Relaxed structures from a DFT study of Si3Ge (P-4m2) with Ga on 6.25% of the Ge sites (7.5×10²⁰ cm⁻³); ordered alloy, periodic array of neutral dopants, at the undoped r2SCAN lattice

They can include metastable forms, forms that only their symmetry keeps from distorting, and reference structures, such as a clean host or a free molecule. Many lattices were held, and may come from another functional.

A doped cell (1 Ga, 15 Ge and 48 Si atoms), relaxed in r2SCAN on the undoped crystal's lattice:
64
Lattice="0 0 -10.9852 7.7711 7.7711 5.4926 7.7711 -7.7711 -5.4926" pbc="T T T"
Si 7.771 -5.842 -15.074
Si 5.84 -5.821 -13.724
Si 9.703 -5.821 -13.726
Si 5.821 -3.884 -12.379
Si 9.721 -3.886 -12.378
Ge 7.771 -3.889 -10.983
Ga 0 0.001 -10.982
Ge 7.771 -0.002 -10.983
Si 7.772 -5.832 -9.577
Si 3.877 -1.939 -9.576
Si 7.77 -1.946 -9.578
Si 11.666 -1.937 -9.577
Si 3.877 1.935 -9.577
Si 7.77 1.942 -9.578
Si 11.667 1.934 -9.577
Si 5.825 -1.949 -8.236
Si 9.717 -1.949 -8.238
Si 5.824 1.944 -8.236
Si 9.718 1.944 -8.238
Si 5.835 -3.897 -6.897
Si 9.707 -3.896 -6.897
Si 1.94 -0.002 -6.899
Si 5.827 -0.003 -6.895
Si 9.716 -0.002 -6.896
Si 13.6 -0.003 -6.898
Si 5.835 3.893 -6.897
Si 9.707 3.892 -6.898
Ge 7.77 -3.893 -5.478
Ge 3.882 -0.002 -5.491
Ge 7.772 -0.002 -5.491
Ge 11.659 -0.001 -5.49
Ge 3.895 3.893 -5.491
Ge 7.772 3.891 -5.479
Ge 11.646 3.893 -5.491
Si 3.888 -1.952 -4.095
Si 11.654 -1.951 -4.094
Si 7.771 -1.943 -4.091
Si 3.887 1.948 -4.095
Si 7.772 1.94 -4.091
Si 11.654 1.948 -4.094
Si 7.771 5.839 -4.091
Si 1.952 -1.933 -2.748
Si 5.828 -1.945 -2.745
Si 9.714 -1.946 -2.744
Si 13.591 -1.933 -2.748
Si 1.951 1.929 -2.748
Si 5.829 1.941 -2.745
Si 9.714 1.941 -2.743
Si 13.591 1.929 -2.747
Si 5.84 5.817 -2.742
Si 9.702 5.817 -2.741
Si 1.93 -0.002 -1.398
Si 5.829 -0.003 -1.398
Si 9.713 -0.003 -1.398
Si 13.613 -0.002 -1.398
Si 5.822 3.881 -1.393
Si 9.721 3.882 -1.394
Ge 3.88 -0.002 -0.008
Ge 11.663 -0.001 -0.009
Ge 3.876 3.876 0.002
Ge 7.772 3.886 0.003
Ge 11.666 3.874 0.002
Ge 7.77 7.77 0.002
Si 7.771 5.83 1.409
